Relaxed surfaces of KVH2SeO7 (P21/c)

Miller indices refer to the conventional cell with roughly a = 7.5 Å, b = 10.7 Å, c = 10.5 Å, beta = 131.5°. A slab's termination, or an adsorbate's site, needn't be the most stable one. Unless it was free, the lattice is the bulk crystal's, which may come from another functional.

A (010) slab (8 H, 4 K, 28 O, 4 Se and 4 V atoms), relaxed in r2SCAN:
48
Lattice="7.3762 0 0 0.5268 7.6504 0 0 0 25.3246" pbc="T T F"
O 5.744 4.544 7.526
O 5.622 7.093 7.855
H 0.201 0.033 8.087
O 7.382 1.894 8.073
O 0.768 6.7 8.14
K 4.508 2.079 8.24
V 6.355 5.754 8.382
H 1.6 6.43 8.58
O 0.474 4.336 9.29
Se 0.391 2.686 9.445
O 2.977 6.152 9.701
O 1.955 2.161 9.831
O 5.641 5.752 10.149
Se 4.231 6.576 10.62
O 4.034 0.526 10.659
O 6.743 2.276 10.652
H 5.194 2.833 10.946
O 4.25 3.128 10.963
H 4.253 3.986 11.415
V 2.571 1.916 11.687
K 0.948 5.739 11.903
O 1.658 0.652 12.135
O 3.958 5.895 12.12
O 1.834 3.212 12.313
O 6.069 4.438 13.012
O 3.945 1.755 13.204
O 6.245 6.999 13.189
K 6.955 1.912 13.422
V 5.332 5.735 13.637
H 3.65 3.664 13.909
O 3.653 4.522 14.362
H 2.709 4.818 14.379
Se 3.672 1.074 14.704
O 1.16 5.374 14.673
O 3.869 7.124 14.666
O 2.262 1.898 15.176
O 5.948 5.49 15.494
O 4.926 1.498 15.624
Se 7.512 4.965 15.879
O 7.429 3.314 16.035
H 6.302 1.22 16.745
V 1.548 1.897 16.943
K 3.395 5.571 17.085
O 7.135 0.951 17.184
H 7.702 7.617 17.237
O 0.521 5.756 17.251
O 2.281 0.557 17.469
O 2.159 3.106 17.798

A (10-2) slab (24 H, 12 K, 84 O, 12 Se and 12 V atoms), relaxed in r2SCAN:
144
Lattice="10.5528 0 0 0 10.9993 0 0 0 31.2497" pbc="T T F"
O 6.554 1.865 7.76
O 9.275 7.365 7.76
O 8.118 4.112 7.933
O 7.712 9.612 7.933
K 10.475 5.066 8.487
K 5.355 10.566 8.487
Se 7.088 3.101 8.635
Se 8.741 8.601 8.635
O 5.756 4.075 9.143
O 10.073 9.575 9.143
O 10.29 2.093 9.376
O 5.539 7.593 9.376
H 1.026 0.503 9.46
H 4.25 6.002 9.46
O 3.592 5.307 9.664
O 1.685 10.807 9.664
O 4.515 1.8 9.867
O 0.761 7.3 9.867
O 7.662 2.564 10.133
O 8.168 8.064 10.133
H 2.312 0.181 10.302
V 4.359 3.365 10.264
H 2.964 5.68 10.302
V 0.918 8.865 10.264
H 6.587 5.294 10.408
H 9.243 10.793 10.408
V 9.531 2.5 10.744
O 2.424 3.272 10.715
V 6.298 7.999 10.744
O 2.853 8.772 10.715
O 9.796 4.095 10.922
O 6.033 9.594 10.922
O 8.914 0.416 11.078
O 6.915 5.916 11.078
O 4.985 3.53 11.734
O 0.292 9.03 11.734
H 6.991 5.432 11.926
H 8.839 10.931 11.926
O 0.478 1.867 11.95
O 4.798 7.366 11.95
Se 1.993 2.502 12.147
Se 3.283 8.001 12.147
K 6.08 1.053 12.179
K 9.75 6.553 12.179
O 2.958 1.224 12.44
O 2.319 6.724 12.44
O 8.497 2.394 12.807
O 7.333 7.893 12.807
O 2.041 3.669 13.296
O 3.235 9.169 13.296
O 7.438 4.809 13.496
O 8.392 10.309 13.496
Se 8.453 3.61 13.897
Se 7.376 9.109 13.897
H 3.505 0.581 14.043
K 4.536 4.947 14.003
H 1.772 6.081 14.043
K 0.74 10.447 14.003
O 9.954 4.34 14.112
O 5.875 9.84 14.112
O 5.619 2.345 14.602
O 10.21 7.845 14.602
O 3.622 0.145 14.91
O 1.655 5.644 14.91
O 0.548 2.009 14.971
O 4.728 7.509 14.971
V 0.942 3.562 15.194
V 4.334 9.062 15.194
O 8.099 2.997 15.413
O 7.73 8.496 15.413
H 4.051 0.791 15.49
H 1.226 6.291 15.49
H 6.502 0.009 15.76
O 2.823 3.303 15.837
H 9.327 5.508 15.76
O 2.453 8.802 15.837
V 6.219 2.737 16.055
V 9.61 8.237 16.055
O 6.931 0.655 16.34
O 5.824 4.291 16.278
O 8.898 6.155 16.34
O 10.005 9.79 16.278
O 0.343 3.954 16.648
O 4.933 9.454 16.648
O 4.678 1.959 17.138
O 0.598 7.459 17.138
H 7.048 0.218 17.207
K 9.812 1.352 17.247
H 8.781 5.718 17.207
K 6.017 6.852 17.247
Se 3.177 2.69 17.353
Se 2.1 8.189 17.353
O 2.161 1.49 17.754
O 3.115 6.99 17.754
O 7.318 2.631 17.953
O 8.512 8.13 17.953
O 3.22 3.906 18.443
O 2.056 9.405 18.443
O 8.234 5.075 18.809
O 7.595 10.575 18.809
Se 7.269 3.798 19.103
K 0.803 5.246 19.07
Se 8.56 9.297 19.103
K 4.473 10.746 19.07
H 1.714 0.868 19.324
O 5.755 4.433 19.299
H 3.562 6.367 19.324
O 10.075 9.933 19.299
O 10.261 2.769 19.515
O 5.568 8.269 19.515
O 1.638 0.383 20.172
O 3.638 5.883 20.172
O 4.52 2.205 20.328
O 0.757 7.704 20.328
O 7.7 3.027 20.535
V 4.255 3.8 20.506
O 8.129 8.527 20.535
V 1.021 9.299 20.506
H 1.31 1.006 20.842
H 3.966 6.505 20.842
H 8.241 0.619 20.948
H 7.588 6.119 20.948
V 9.635 2.934 20.986
V 6.194 8.434 20.986
O 2.385 3.735 21.116
O 2.891 9.235 21.116
O 9.792 4.499 21.383
O 6.037 9.999 21.383
O 8.868 0.992 21.586
O 6.961 6.492 21.586
H 9.526 0.297 21.79
H 6.303 5.797 21.79
O 5.014 4.206 21.873
O 0.263 9.706 21.873
O 0.48 2.224 22.106
O 4.796 7.724 22.106
Se 1.811 3.198 22.615
Se 3.465 8.698 22.615
K 5.198 1.233 22.763
K 0.078 6.733 22.763
O 2.841 2.187 23.317
O 2.435 7.687 23.317
O 1.278 4.434 23.489
O 3.999 9.934 23.489

A (001) slab (16 H, 8 K, 56 O, 8 Se and 8 V atoms), relaxed in r2SCAN:
96
Lattice="7.3762 0 0 0 10.5528 0 0 0 31.9952" pbc="T T F"
O 6.803 7.031 7.783
H 3.371 8.998 8.053
O 3.27 8.774 8.982
O 5.732 10.121 9.029
O 5.198 4.721 9.111
H 2.311 8.66 9.18
Se 6.962 7.27 9.352
O 0.782 8.292 9.805
O 5.528 7.688 10.138
O 7.366 5.826 10.201
K 3.069 6.054 10.244
K 0.571 0.503 10.35
V 4.918 9.569 10.298
O 3.586 0.543 10.422
V 6.017 4.386 10.445
O 2.813 3.061 10.497
O 5.471 2.46 10.551
Se 3.94 2.033 11.071
H 1.314 3.419 11.074
O 0.371 3.51 11.37
O 3.368 8.543 11.619
O 5.814 10 11.581
O 5.149 4.974 11.67
H 7.182 6.612 11.963
H 0.421 3.898 12.261
O 3.995 1.993 12.711
O 1.652 0.466 12.794
O 2.17 5.656 12.795
O 7.141 6.978 12.863
H 6.193 7.032 13.114
Se 3.505 8.451 13.247
O 4.642 7.414 13.755
O 2.018 8.09 13.92
O 3.885 9.934 13.943
V 2.572 0.927 14.045
V 1.371 6.205 14.094
K 6.941 9.768 14.064
O 1.928 2.815 14.222
K 4.368 4.479 14.199
O 0.063 4.65 14.181
O 6.688 2.137 14.447
Se 0.452 3.19 14.914
H 5.138 1.741 15.052
O 4.195 1.664 15.314
O 1.787 0.396 15.359
O 2.272 5.761 15.366
O 7.281 7.239 15.458
H 3.726 9.303 15.803
H 4.177 1.25 16.192
O 0.622 3.314 16.537
O 5.631 4.792 16.63
O 6.116 10.157 16.637
O 3.708 8.889 16.681
H 2.765 8.811 16.944
Se 0.074 7.363 17.081
O 1.215 8.416 17.548
O 0.464 5.903 17.814
K 3.535 6.074 17.796
O 5.975 7.738 17.773
K 0.962 0.785 17.931
V 6.532 4.348 17.902
V 5.331 9.626 17.95
O 4.018 0.619 18.053
O 5.885 2.463 18.075
O 3.261 3.139 18.241
Se 4.398 2.102 18.748
H 1.71 3.52 18.881
O 0.762 3.575 19.132
O 5.733 4.897 19.2
O 6.251 10.087 19.201
O 3.908 8.56 19.284
H 0.106 6.655 19.734
H 0.721 3.941 20.032
O 2.753 5.579 20.326
O 2.089 0.553 20.414
O 4.535 2.01 20.376
O 0.156 7.043 20.625
H 6.589 7.134 20.922
Se 3.963 8.519 20.924
O 2.432 8.093 21.445
O 5.09 7.492 21.498
V 1.886 6.166 21.55
O 4.316 10.01 21.573
K 7.332 10.05 21.645
V 2.985 0.984 21.697
K 4.834 4.499 21.751
O 0.537 4.726 21.794
O 2.375 2.865 21.858
O 7.121 2.261 22.19
Se 0.941 3.283 22.643
H 5.592 1.893 22.815
O 2.705 5.832 22.884
O 2.171 0.431 22.967
O 4.633 1.779 23.013
H 4.532 1.555 23.942
O 1.1 3.522 24.212

A (11-2) slab (24 H, 12 K, 84 O, 12 Se and 12 V atoms), relaxed in r2SCAN:
144
Lattice="10.9993 0 0 -5.2997 11.7338 0 0 0 31.6412" pbc="T T F"
O 3.284 8.299 7.537
H 5.489 7.571 8.157
O 5.351 7.861 9.063
V 3.108 8.305 9.121
O 1.544 8.62 9.392
O 5.653 1.63 9.634
K 0.754 2.479 9.583
O -2.381 5.674 9.638
H 5.355 0.718 9.741
H 5.708 7.162 9.659
H 4.889 2.22 9.827
O 3.232 6.614 10.09
O 7.614 0.103 10.181
O 0.885 5.262 10.199
K -0.874 7.988 10.169
O 3.907 9.73 10.175
O 2.299 0.205 10.298
O 9.062 2.404 10.287
O 6.728 3.788 10.278
O 3.382 3.114 10.419
V 7.517 2.022 10.599
Se 7.511 5.235 10.716
O 6.306 6.3 10.941
Se 2.018 6.003 11.066
Se 3.132 10.793 11.208
O -1.163 10.483 11.628
Se -2.326 11.631 11.734
H 5.586 3.78 11.806
O 1.269 7.235 11.931
V 3.043 3.061 12.01
O 4.306 11.524 12.047
O 1.462 2.7 12.095
O 1.99 10.088 12.148
O 7.378 1.905 12.194
O 8.166 4.805 12.205
O 2.766 5.08 12.217
O 3.781 1.274 12.323
O -2.21 7.384 12.421
K 6.252 8.698 12.469
O 5.003 3.724 12.581
H -0.407 9.529 12.841
O -3.489 11.211 12.84
H 0.142 6.125 13.021
O 3.659 8.017 13.001
K -1.119 2.539 13.086
H 5.539 3.41 13.343
O -0.465 5.473 13.411
V -2.526 6.239 13.532
V 2.132 8.29 13.472
O 0.085 9.041 13.543
H 5.062 11.163 13.672
K 6.051 0.309 14.011
O 6.945 6.513 13.985
H -0.54 8.425 13.959
H 0.019 5.039 14.146
O 3.121 3.244 14.293
O 5.538 10.811 14.449
K 4.317 5.84 14.636
O 1.815 7.155 14.582
O -3.051 9.383 14.701
O 1.098 1.457 14.819
O 8.606 4.432 14.84
O 2.457 9.729 14.823
O 6.225 3.078 14.854
O 3.479 0.107 15.015
V -3.359 11.347 14.995
O 8.66 1.097 15.084
O -1.647 7.2 15.078
H 4.941 10.919 15.207
Se 1.873 2.873 15.282
O 0.721 4.014 15.341
Se 7.358 3.843 15.722
Se -2.458 8.409 15.92
O 4.179 8.238 16.3
H -0.041 1.333 16.434
Se 3.027 9.379 16.36
O 6.721 0.411 16.626
V 8.259 0.905 16.647
O 6.547 5.052 16.563
O -3.76 11.155 16.558
O 2.443 2.523 16.818
O 7.293 7.82 16.801
O -1.325 9.174 16.787
O 3.802 10.795 16.822
O 7.951 2.869 16.94
K 0.583 6.412 17.005
O 3.085 5.096 17.059
O -0.638 1.44 17.192
O 1.779 9.008 17.348
H 4.88 7.213 17.495
K 4.148 0.21 17.63
H 5.44 3.826 17.682
O -2.045 5.739 17.656
H -0.162 1.089 17.97
O 4.815 3.211 18.098
V 7.426 6.013 18.109
V 2.768 3.962 18.169
O 5.364 6.779 18.231
H -0.639 8.841 18.298
O 1.241 4.235 18.64
H 4.758 6.127 18.62
K 6.019 9.713 18.555
O 8.389 1.041 18.801
H 5.307 2.723 18.8
O -0.103 8.528 19.06
K -1.353 3.554 19.172
O 7.11 4.867 19.221
O 1.119 10.978 19.318
O 2.134 7.172 19.425
O -3.266 7.447 19.436
O -2.478 10.347 19.447
O 2.91 2.164 19.493
O 3.437 9.552 19.547
O 0.594 0.728 19.594
V 1.857 9.191 19.631
O 3.631 5.016 19.711
H -0.686 8.472 19.835
Se 7.226 0.621 19.907
O 6.063 1.769 20.013
Se 1.768 1.459 20.433
Se 2.882 6.248 20.576
O -1.406 5.952 20.7
Se -2.611 7.017 20.925
V -2.618 10.229 21.042
O 1.517 9.138 21.222
O 7.901 0.313 21.343
O 4.015 6.99 21.442
O -1.828 8.464 21.363
O -4.162 9.848 21.355
O 2.586 0.415 21.461
O 0.993 2.522 21.466
K 5.774 4.264 21.472
O 1.667 5.638 21.552
H 0.011 10.032 21.814
H -0.456 11.534 21.9
H -0.808 5.09 21.982
O 7.28 6.577 22.003
O -0.753 10.622 22.007
K 4.146 9.773 22.059
O 3.356 3.631 22.249
V 1.792 3.947 22.52
O -0.452 4.39 22.578
H -0.589 4.681 23.484
O 1.616 3.953 24.104

A (100) slab (16 H, 8 K, 56 O, 8 Se and 8 V atoms), relaxed in r2SCAN with the first 36 atoms held:
96
Lattice="10.2685 0 0 0 10.5528 0 0 0 25.9623" pbc="T T F"
O 3.654 0.62 10.945
O 8.788 4.656 10.945
O 8.114 2.136 11.331
O 2.98 3.14 11.331
K 3.456 6.033 11.458
K 8.591 9.796 11.458
H 5.135 1.245 12.047
H 0.001 4.032 12.047
H 6.623 1.748 12.093
H 1.488 3.528 12.093
O 9.602 6.935 12.112
O 4.468 8.894 12.112
O 5.801 1.658 12.621
O 0.666 3.618 12.621
H 8.78 7.024 12.641
H 3.646 8.805 12.641
H -0.001 6.521 12.687
H 5.133 9.308 12.687
K 1.678 0.756 13.275
K 6.812 4.52 13.275
O 7.289 7.413 13.402
O 2.155 8.416 13.402
O 1.48 5.897 13.789
O 6.615 9.933 13.789
O 4.492 5.788 14.025
O 9.626 10.041 14.025
O 4.159 0.394 14.402
O 9.294 4.882 14.402
O 7.634 1.97 14.46
O 2.499 3.307 14.46
Se 1.746 7.364 14.564
Se 6.88 8.465 14.564
V 5.659 0.939 14.678
V 0.525 4.338 14.678
O 10.232 2.447 15.014
O 5.098 2.829 15.014
O 1.933 7.534 7.801
O 7.067 8.295 7.801
K 6.724 0.491 7.958
K 1.59 4.785 7.958
O 6.511 5.736 8.441
O 1.377 10.093 8.441
O 9.475 5.781 8.541
O 4.341 10.048 8.541
O 9.178 0.431 8.925
O 4.044 4.845 8.925
O 2.224 2.009 8.997
O 7.359 3.268 8.997
Se 6.699 7.307 9.009
Se 1.565 8.522 9.009
V 0.394 0.92 9.356
V 5.528 4.356 9.356
O 4.874 2.439 9.458
O 10.009 2.837 9.458
O 5.209 7.668 9.696
O 0.074 8.162 9.696
V 9.762 6.291 10.039
V 4.628 9.539 10.039
Se 3.393 2.082 10.174
Se 8.527 3.194 10.174
O 7.815 7.278 10.225
O 2.681 8.552 10.225
O 0.988 5.731 10.375
O 6.122 10.098 10.375
O 0.561 0.534 10.901
O 5.695 4.742 10.901
O 0.272 7.738 15.267
O 5.406 8.091 15.267
V 4.812 6.176 15.548
V 9.946 9.654 15.548
Se 8.73 2.093 15.685
Se 3.596 3.184 15.685
O 6.334 5.654 15.811
O 2.865 7.261 15.767
O 8 8.568 15.767
O 1.2 10.175 15.811
O 5.989 0.472 16.186
O 0.854 4.805 16.186
O 8.986 0.589 16.401
O 3.852 4.687 16.401
O 3.176 2.14 16.839
O 8.311 3.136 16.839
K 8.859 6.028 16.804
K 3.725 9.802 16.804
H 1.386 0.516 17.503
H 6.52 4.761 17.503
O 4.559 6.82 17.739
O 9.693 9.01 17.739
H 3.698 6.416 17.907
H 8.832 9.413 17.907
H 5.206 6.232 18.188
H 0.072 9.598 18.188
O 1.431 0.225 18.432
O 6.565 5.051 18.432
H 1.461 1.041 18.939
H 6.596 4.235 18.939
